Relaxed structures from a DFT study of these cases:
- Ir (Fm-3m)
- pseudomorphic Ir on Mo(100)

They can include metastable forms and reference structures, such as a clean host or a free molecule. Learned potentials proposed many of the starting structures, and made any amorphous part.

Whole layers (IrMo10, net moment 1 μB), relaxed in r2SCAN+rVV10 with the first 2 atoms held:
11
Lattice="3.1433 0 0 0 3.1433 0 0 0 36.1" pbc="T T F"
Mo 0 0 2
Mo 1.572 1.572 3.572
Mo 3.142 3.142 5.116
Mo 1.569 1.569 6.708
Mo 3.14 3.14 8.266
Mo 1.567 1.567 9.85
Mo 3.139 3.139 11.398
Mo 1.566 1.566 13.008
Mo 3.137 3.137 14.543
Mo 1.565 1.565 16.163
Ir 3.137 3.137 17.392

Whole layers (IrMo10), relaxed in PBEsol with the first 2 atoms held:
11
Lattice="3.1296 0 0 0 3.1296 0 0 0 35.9426" pbc="T T F"
Mo 0 0 1.991
Mo 1.565 1.565 3.556
Mo 0 0 5.091
Mo 1.566 1.566 6.677
Mo 0.001 0.001 8.225
Mo 1.566 1.566 9.802
Mo 0.002 0.002 11.34
Mo 1.567 1.567 12.948
Mo 0.002 0.002 14.47
Mo 1.566 1.566 16.079
Ir 0.002 0.002 17.321

Whole layers (IrMo10), relaxed in rev-vdW-DF2 with the first 2 atoms held:
11
Lattice="3.1486 0 0 0 3.1486 0 0 0 36.161" pbc="T T F"
Mo 0 0 2.003
Mo 1.574 1.574 3.578
Mo 0 0 5.125
Mo 1.575 1.575 6.719
Mo 0.001 0.001 8.277
Mo 1.576 1.576 9.863
Mo 0.002 0.002 11.411
Mo 1.576 1.576 13.028
Mo 0.002 0.002 14.56
Mo 1.576 1.576 16.176
Ir 0.002 0.002 17.434

Whole layers (IrMo10), relaxed in RPBE with the first 2 atoms held:
11
Lattice="3.1749 0 0 0 3.1749 0 0 0 36.4628" pbc="T T F"
Mo 0 0 2.02
Mo 1.587 1.587 3.608
Mo 0 0 5.169
Mo 1.587 1.587 6.775
Mo 3.174 3.174 8.345
Mo 1.587 1.587 9.946
Mo 3.174 3.174 11.506
Mo 1.587 1.587 13.137
Mo 3.174 3.174 14.681
Mo 1.586 1.586 16.315
Ir 3.174 3.174 17.572

Whole layers (Ir2Mo10, net moment 0.8 μB), relaxed in r2SCAN+rVV10 with the first 2 atoms held:
12
Lattice="3.1433 0 0 0 3.1433 0 0 0 36.1" pbc="T T F"
Mo 0 0 2
Mo 1.572 1.572 3.572
Mo 0 0 5.123
Mo 1.571 1.571 6.704
Mo 3.143 3.143 8.276
Mo 1.571 1.571 9.851
Mo 3.142 3.142 11.411
Mo 1.57 1.57 13.002
Mo 3.142 3.142 14.559
Mo 1.571 1.571 16.157
Ir 3.143 3.143 17.447
Ir 1.571 1.571 18.82

Whole layers (Ir2Mo10), relaxed in PBEsol with the first 2 atoms held:
12
Lattice="3.1296 0 0 0 3.1296 0 0 0 35.9426" pbc="T T F"
Mo 0 0 1.991
Mo 1.565 1.565 3.556
Mo 0 0 5.098
Mo 1.565 1.565 6.672
Mo 0 0 8.234
Mo 1.565 1.565 9.802
Mo 0 0 11.353
Mo 1.565 1.565 12.94
Mo 0 0 14.489
Mo 1.565 1.565 16.078
Ir 0 0 17.37
Ir 1.565 1.565 18.745

Whole layers (Ir2Mo10), relaxed in rev-vdW-DF2 with the first 2 atoms held:
12
Lattice="3.1486 0 0 0 3.1486 0 0 0 36.161" pbc="T T F"
Mo 0 0 2.003
Mo 1.574 1.574 3.578
Mo 0 0 5.131
Mo 1.574 1.574 6.714
Mo 3.148 3.148 8.286
Mo 1.573 1.573 9.863
Mo 3.147 3.147 11.424
Mo 1.572 1.572 13.021
Mo 3.146 3.146 14.577
Mo 1.572 1.572 16.179
Ir 3.146 3.146 17.471
Ir 1.572 1.572 18.872

Whole layers (Ir2Mo10), relaxed in RPBE with the first 2 atoms held:
12
Lattice="3.1749 0 0 0 3.1749 0 0 0 36.4628" pbc="T T F"
Mo 0 0 2.02
Mo 1.587 1.587 3.608
Mo 0 0 5.175
Mo 1.588 1.588 6.77
Mo 0.001 0.001 8.355
Mo 1.588 1.588 9.946
Mo 0.001 0.001 11.519
Mo 1.589 1.589 13.131
Mo 0.001 0.001 14.697
Mo 1.589 1.589 16.319
Ir 0.001 0.001 17.613
Ir 1.589 1.589 19.02

Whole layers (Ir3Mo10, net moment 0.3 μB), relaxed in r2SCAN+rVV10 with the first 2 atoms held:
13
Lattice="3.1433 0 0 0 3.1433 0 0 0 36.1" pbc="T T F"
Mo 0 0 2
Mo 1.572 1.572 3.572
Mo 0 0 5.123
Mo 1.571 1.571 6.704
Mo 3.142 3.142 8.275
Mo 1.571 1.571 9.846
Mo 3.142 3.142 11.412
Mo 1.57 1.57 12.997
Mo 3.141 3.141 14.559
Mo 1.569 1.569 16.142
Ir 3.141 3.141 17.44
Ir 1.569 1.569 19.003
Ir 3.14 3.14 20.277

Whole layers (Ir3Mo10), relaxed in PBEsol with the first 2 atoms held:
13
Lattice="3.1296 0 0 0 3.1296 0 0 0 35.9426" pbc="T T F"
Mo 0 0 1.991
Mo 1.565 1.565 3.556
Mo 0 0 5.095
Mo 1.564 1.564 6.673
Mo 3.129 3.129 8.231
Mo 1.564 1.564 9.799
Mo 3.129 3.129 11.351
Mo 1.563 1.563 12.94
Mo 3.128 3.128 14.483
Mo 1.563 1.563 16.077
Ir 3.128 3.128 17.332
Ir 1.563 1.563 18.947
Ir 3.128 3.128 20.221

Whole layers (Ir3Mo10), relaxed in rev-vdW-DF2 with the first 2 atoms held:
13
Lattice="3.1486 0 0 0 3.1486 0 0 0 36.161" pbc="T T F"
Mo 0 0 2.003
Mo 1.574 1.574 3.578
Mo 0 0 5.128
Mo 1.574 1.574 6.716
Mo 0 0 8.282
Mo 1.574 1.574 9.86
Mo 0 0 11.42
Mo 1.574 1.574 13.022
Mo 0 0 14.568
Mo 1.574 1.574 16.182
Ir 0 0 17.428
Ir 1.574 1.574 19.105
Ir 0 0 20.391

Whole layers (Ir3Mo10), relaxed in RPBE with the first 2 atoms held:
13
Lattice="3.1749 0 0 0 3.1749 0 0 0 36.4628" pbc="T T F"
Mo 0 0 2.02
Mo 1.587 1.587 3.608
Mo 0 0 5.172
Mo 1.587 1.587 6.772
Mo 0 0 8.35
Mo 1.587 1.587 9.944
Mo 0 0 11.515
Mo 1.587 1.587 13.133
Mo 0 0 14.687
Mo 1.588 1.588 16.324
Ir 0.001 0.001 17.567
Ir 1.588 1.588 19.287
Ir 0 0 20.563

Whole layers (IrMo10, net moment 0.9 μB), relaxed in r2SCAN+rVV10 with the first 2 atoms held:
11
Lattice="3.1433 0 0 0 3.1433 0 0 0 36.1" pbc="T T F"
Mo 0 0 2
Mo 1.572 1.572 3.572
Mo 0 0 5.116
Mo 1.572 1.572 6.705
Mo 0 0 8.265
Mo 1.571 1.571 9.852
Mo 3.143 3.143 11.399
Mo 1.571 1.571 13.014
Mo 3.143 3.143 14.484
Ir 1.571 1.571 16.172
Mo 3.143 3.143 17.355

Whole layers (IrMo10), relaxed in PBEsol with the first 2 atoms held:
11
Lattice="3.1296 0 0 0 3.1296 0 0 0 35.9426" pbc="T T F"
Mo 0 0 1.991
Mo 1.565 1.565 3.556
Mo 0 0 5.092
Mo 1.565 1.565 6.674
Mo 0 0 8.226
Mo 1.565 1.565 9.802
Mo 0 0 11.346
Mo 1.565 1.565 12.949
Mo 0 0 14.415
Ir 1.565 1.565 16.102
Mo 0 0 17.31

Whole layers (IrMo10), relaxed in rev-vdW-DF2 with the first 2 atoms held:
11
Lattice="3.1486 0 0 0 3.1486 0 0 0 36.161" pbc="T T F"
Mo 0 0 2.003
Mo 1.574 1.574 3.578
Mo 3.148 3.148 5.125
Mo 1.573 1.573 6.716
Mo 3.146 3.146 8.276
Mo 1.571 1.571 9.863
Mo 3.145 3.145 11.415
Mo 1.57 1.57 13.03
Mo 3.144 3.144 14.5
Ir 1.57 1.57 16.21
Mo 3.144 3.144 17.427

Whole layers (IrMo10), relaxed in RPBE with the first 2 atoms held:
11
Lattice="3.1749 0 0 0 3.1749 0 0 0 36.4628" pbc="T T F"
Mo 0 0 2.02
Mo 1.587 1.587 3.608
Mo 0 0 5.169
Mo 1.587 1.587 6.772
Mo 0 0 8.345
Mo 1.587 1.587 9.947
Mo 0 0 11.51
Mo 1.587 1.587 13.14
Mo 0 0 14.625
Ir 1.587 1.587 16.351
Mo 0 0 17.555
